Relaxed crystal structures

Rb2LiCrBr6 (P-3m1), relaxed in r2SCAN+rVV10:
{"group": "P-3m1", "cell": {"a": 7.29, "c": 6.281}, "sites": [["Rb", "2d", "1/3", "2/3", 0.2645], ["Li", "1a", 0, 0, 0], ["Cr", "1b", 0, 0, 0.5], ["Br", "6i", 0.1624, 0.8376, 0.7326]]}

RbCrF4 (P4/mmm), relaxed in r2SCAN+rVV10:
{"group": "P4/mmm", "cell": {"a": 3.804, "c": 6.351}, "sites": [["Rb", "1d", 0.5, 0.5, 0.5], ["Cr", "1a", 0, 0, 0], ["F", "2f", 0, 0.5, 0], ["F", "2g", 0, 0, 0.2952]]}

RbCr2OSe2 (P4/mmm), relaxed in r2SCAN+rVV10:
{"group": "P4/mmm", "cell": {"a": 4.002, "c": 7.473}, "sites": [["Rb", "1b", 0, 0, 0.5], ["Cr", "2f", 0, 0.5, 0], ["Se", "2h", 0.5, 0.5, 0.228], ["O", "1a", 0, 0, 0]]}

RbCr2NTe2 (Pmm2), relaxed in r2SCAN+rVV10:
{"group": "Pmm2", "cell": {"a": 3.961, "b": 8.317, "c": 4.155}, "sites": [["Rb", "1a", 0, 0, 0], ["Cr", "1b", 0, 0.5, 0.478], ["Cr", "1d", 0.5, 0.5, 0.9611], ["N", "1b", 0, 0.5, 0.0141], ["Te", "2h", 0.5, 0.2685, 0.4997]]}

RbCrI2F2 (P4/mmm), relaxed in r2SCAN+rVV10:
{"group": "P4/mmm", "cell": {"a": 3.951, "c": 9.788}, "sites": [["Rb", "1d", 0.5, 0.5, 0.5], ["Cr", "1a", 0, 0, 0], ["F", "2f", 0, 0.5, 0], ["I", "2g", 0, 0, 0.2754]]}

RbCr2SbTe2 (P-6m2), relaxed in r2SCAN+rVV10:
{"group": "P-6m2", "cell": {"a": 4.187, "c": 10.848}, "sites": [["Rb", "1d", "1/3", "2/3", 0.5], ["Cr", "2g", 0, 0, 0.1308], ["Sb", "1c", "1/3", "2/3", 0], ["Te", "2i", "2/3", "1/3", 0.2562]]}

RbCr2AsTe2 (P-6m2), relaxed in r2SCAN+rVV10:
{"group": "P-6m2", "cell": {"a": 3.993, "c": 10.996}, "sites": [["Rb", "1d", "1/3", "2/3", 0.5], ["Cr", "2g", 0, 0, 0.1203], ["As", "1c", "1/3", "2/3", 0], ["Te", "2i", "2/3", "1/3", 0.2528]]}

RbCr2AsSe2 (P-6m2), relaxed in r2SCAN+rVV10:
{"group": "P-6m2", "cell": {"a": 3.814, "c": 10.379}, "sites": [["Rb", "1d", "1/3", "2/3", 0.5], ["Cr", "2g", 0, 0, 0.1331], ["As", "1c", "1/3", "2/3", 0], ["Se", "2i", "2/3", "1/3", 0.2588]]}

RbCr2SbTe2 (P63/mmc), relaxed in r2SCAN+rVV10:
{"group": "P6_3/mmc", "cell": {"a": 4.19, "c": 21.669}, "sites": [["Rb", "2a", 0, 0, 0], ["Cr", "4f", "2/3", "1/3", 0.1846], ["Sb", "2b", 0, 0, 0.25], ["Te", "4f", "1/3", "2/3", 0.1219]]}

RbMnCrTe3 (P3m1), relaxed in r2SCAN+rVV10:
{"group": "P3m1", "cell": {"a": 4.198, "c": 11.337}, "sites": [["Rb", "1b", "1/3", "2/3", 0.48], ["Cr", "1a", 0, 0, 0.1229], ["Mn", "1a", 0, 0, 0.8287], ["Te", "1b", "1/3", "2/3", -0.0103], ["Te", "1c", "2/3", "1/3", 0.2441], ["Te", "1c", "2/3", "1/3", 0.7111]]}

RbCr2SbSe2 (P-6m2), relaxed in r2SCAN+rVV10:
{"group": "P-6m2", "cell": {"a": 3.977, "c": 10.415}, "sites": [["Rb", "1d", "1/3", "2/3", 0.5], ["Cr", "2g", 0, 0, 0.1466], ["Sb", "1c", "1/3", "2/3", 0], ["Se", "2i", "2/3", "1/3", 0.2644]]}

RbCrTe2 (R3m), relaxed in r2SCAN+rVV10:
{"group": "R3m", "cell": {"a": 4.138, "c": 24.72}, "sites": [["Rb", "3a", 0, 0, 0.1667], ["Cr", "3a", 0, 0, -0.001], ["Te", "3a", 0, 0, 0.3907], ["Te", "3a", 0, 0, 0.6077]]}
